Relaxed surfaces of BiCuO2 (P21/m)

Miller indices refer to the conventional cell with roughly a = 6.2 Å, b = 3.6 Å, c = 6.9 Å, beta = 116.3°. A slab's termination, or an adsorbate's site, needn't be the most stable one. Unless it was free, the lattice is the bulk crystal's, which may come from another functional.

A (001) slab (4 Bi, 4 Cu and 8 O atoms), relaxed in r2SCAN:
16
Lattice="3.569 0 0 0 6.1527 0 0 0 24.1895" pbc="T T F"
O 0.892 1.889 7.431
Bi 2.677 0.559 7.618
Cu 0.892 3.552 8.158
O 0.892 5.318 8.635
O 2.677 1.068 9.668
Cu 2.677 2.853 10.089
Bi 0.892 5.851 10.734
O 2.677 4.493 10.9
O 0.892 4.784 13.29
Bi 2.677 3.426 13.456
Cu 0.892 0.271 14.1
O 0.892 2.056 14.522
O 2.677 3.959 15.555
Cu 2.677 5.725 16.032
Bi 0.892 2.566 16.572
O 2.677 1.235 16.758

A (001) slab with CO added as an adsorbate (8 Bi, 1 C, 8 Cu and 17 O atoms), relaxed in r2SCAN with the first 16 atoms held:
34
Lattice="3.569 6.1527 0 -3.569 6.1527 0 0 0 24.1895" pbc="T T F"
O 0.892 1.889 6.181
O 0.892 8.042 6.181
Bi -0.892 6.711 6.368
Bi 2.677 6.711 6.368
Cu 0.892 3.552 6.908
Cu 0.892 9.705 6.908
O -2.677 5.318 7.385
O 0.892 5.318 7.385
O -0.892 7.221 8.418
O 2.677 7.221 8.418
Cu -0.892 2.853 8.839
Cu -0.892 9.006 8.839
Bi -2.677 5.851 9.484
Bi 0.892 5.851 9.484
O -0.892 4.493 9.65
O -0.892 10.646 9.65
O -2.675 4.783 12.067
O 0.896 4.823 12.055
Bi -0.882 3.442 12.225
Bi -0.897 9.594 12.226
Cu 0.897 6.472 12.837
Cu -2.673 6.416 12.859
O 0.896 2.034 13.268
O 0.897 8.25 13.281
O -0.85 3.962 14.318
O -0.929 10.114 14.319
Cu -0.661 5.701 14.936
Cu 2.451 5.701 14.937
Bi 0.897 2.533 15.328
Bi 0.898 8.796 15.338
O -0.841 7.426 15.524
O 2.633 7.424 15.525
C 0.899 5.36 16.443
O 0.902 5.744 17.529

A (001) slab with CO added as an adsorbate (8 Bi, 1 C, 8 Cu and 17 O atoms), relaxed in r2SCAN with the first 16 atoms held:
34
Lattice="3.569 6.1527 0 -3.569 6.1527 0 0 0 24.1895" pbc="T T F"
O 0.892 1.889 6.181
O 0.892 8.042 6.181
Bi -0.892 6.711 6.368
Bi 2.677 6.711 6.368
Cu 0.892 3.552 6.908
Cu 0.892 9.705 6.908
O -2.677 5.318 7.385
O 0.892 5.318 7.385
O -0.892 7.221 8.418
O 2.677 7.221 8.418
Cu -0.892 2.853 8.839
Cu -0.892 9.006 8.839
Bi -2.677 5.851 9.484
Bi 0.892 5.851 9.484
O -0.892 4.493 9.65
O -0.892 10.646 9.65
O -2.594 4.788 12.083
O 0.808 4.842 12.085
Bi -0.883 3.424 12.202
Bi -0.904 9.667 12.336
Cu -2.506 6.44 12.794
Cu 0.742 6.493 12.838
O 0.972 2.033 13.252
O 0.809 8.266 13.278
O -0.84 3.87 14.346
O -0.934 10.147 14.426
Cu -0.758 5.63 14.849
Bi 0.84 2.386 15.323
Bi 0.87 8.716 15.343
O 2.588 7.29 15.353
Cu 1.969 5.471 15.516
O -0.835 7.304 15.544
C 1.048 5.24 17.041
O 0.523 5.266 18.057

A (001) slab with CO added as an adsorbate (8 Bi, 1 C, 8 Cu and 17 O atoms), relaxed in r2SCAN with the first 16 atoms held:
34
Lattice="3.569 6.1527 0 -3.569 6.1527 0 0 0 24.1895" pbc="T T F"
O 0.892 1.889 6.181
O 0.892 8.042 6.181
Bi -0.892 6.711 6.368
Bi 2.677 6.711 6.368
Cu 0.892 3.552 6.908
Cu 0.892 9.705 6.908
O -2.677 5.318 7.385
O 0.892 5.318 7.385
O -0.892 7.221 8.418
O 2.677 7.221 8.418
Cu -0.892 2.853 8.839
Cu -0.892 9.006 8.839
Bi -2.677 5.851 9.484
Bi 0.892 5.851 9.484
O -0.892 4.493 9.65
O -0.892 10.646 9.65
O -2.658 4.788 12.042
O 0.877 4.788 12.042
Bi -0.89 3.422 12.196
Bi -0.89 9.584 12.213
Cu -2.637 6.423 12.855
Cu 0.857 6.424 12.857
O 0.916 2.054 13.268
O 0.873 8.209 13.27
O -0.89 3.946 14.284
O -0.892 10.131 14.305
Cu 2.677 5.739 14.782
Cu -0.884 5.686 14.921
Bi 0.891 2.579 15.32
Bi 0.901 8.736 15.323
O -0.893 7.41 15.517
O 2.68 7.399 15.506
C -0.779 5.016 17.087
O -0.506 5.66 17.984

A (001) slab (8 Bi, 8 Cu and 16 O atoms), relaxed in HSE06+D4 with the first 16 atoms held:
32
Lattice="3.569 6.1527 0 -3.569 6.1527 0 0 0 24.1895" pbc="T T F"
O 0.892 1.889 6.181
O 0.892 8.042 6.181
Bi -0.892 6.711 6.368
Bi 2.677 6.711 6.368
Cu 0.892 3.552 6.908
Cu 0.892 9.705 6.908
O -2.677 5.318 7.385
O 0.892 5.318 7.385
O -0.892 7.221 8.418
O 2.677 7.221 8.418
Cu -0.892 2.853 8.839
Cu -0.892 9.006 8.839
Bi -2.677 5.851 9.484
Bi 0.892 5.851 9.484
O -0.892 4.493 9.65
O -0.892 10.646 9.65
O -2.677 4.771 11.986
O 0.892 4.771 11.986
Bi -0.892 3.442 12.151
Bi -0.892 9.594 12.151
Cu -2.677 6.443 12.722
Cu 0.892 6.443 12.722
O 0.892 2.061 13.18
O 0.892 8.214 13.18
O -0.892 3.937 14.234
O -0.892 10.089 14.234
Cu -0.892 5.69 14.758
Cu 2.677 5.69 14.758
Bi 0.892 2.533 15.218
Bi 0.892 8.686 15.218
O -0.892 7.382 15.421
O 2.677 7.382 15.421

A (001) slab with CO added as an adsorbate (8 Bi, 1 C, 8 Cu and 17 O atoms), relaxed in HSE06+D4 with the first 16 atoms held:
34
Lattice="3.569 6.1527 0 -3.569 6.1527 0 0 0 24.1895" pbc="T T F"
O 0.892 1.889 6.181
O 0.892 8.042 6.181
Bi -0.892 6.711 6.368
Bi 2.677 6.711 6.368
Cu 0.892 3.552 6.908
Cu 0.892 9.705 6.908
O -2.677 5.318 7.385
O 0.892 5.318 7.385
O -0.892 7.221 8.418
O 2.677 7.221 8.418
Cu -0.892 2.853 8.839
Cu -0.892 9.006 8.839
Bi -2.677 5.851 9.484
Bi 0.892 5.851 9.484
O -0.892 4.493 9.65
O -0.892 10.646 9.65
O -2.674 4.771 11.985
O 0.887 4.77 11.987
Bi -0.894 3.436 12.15
Bi -0.893 9.596 12.157
Cu -2.67 6.441 12.727
Cu 0.883 6.44 12.728
O 0.895 2.06 13.182
O 0.887 8.211 13.183
O -0.898 3.929 14.227
O -0.893 10.093 14.238
Cu -0.897 5.683 14.763
Cu 2.677 5.69 14.767
Bi 0.895 2.533 15.222
Bi 0.899 8.69 15.222
O -0.895 7.378 15.423
O 2.678 7.382 15.427
C -0.777 4.862 17.489
O -0.549 5.642 18.265
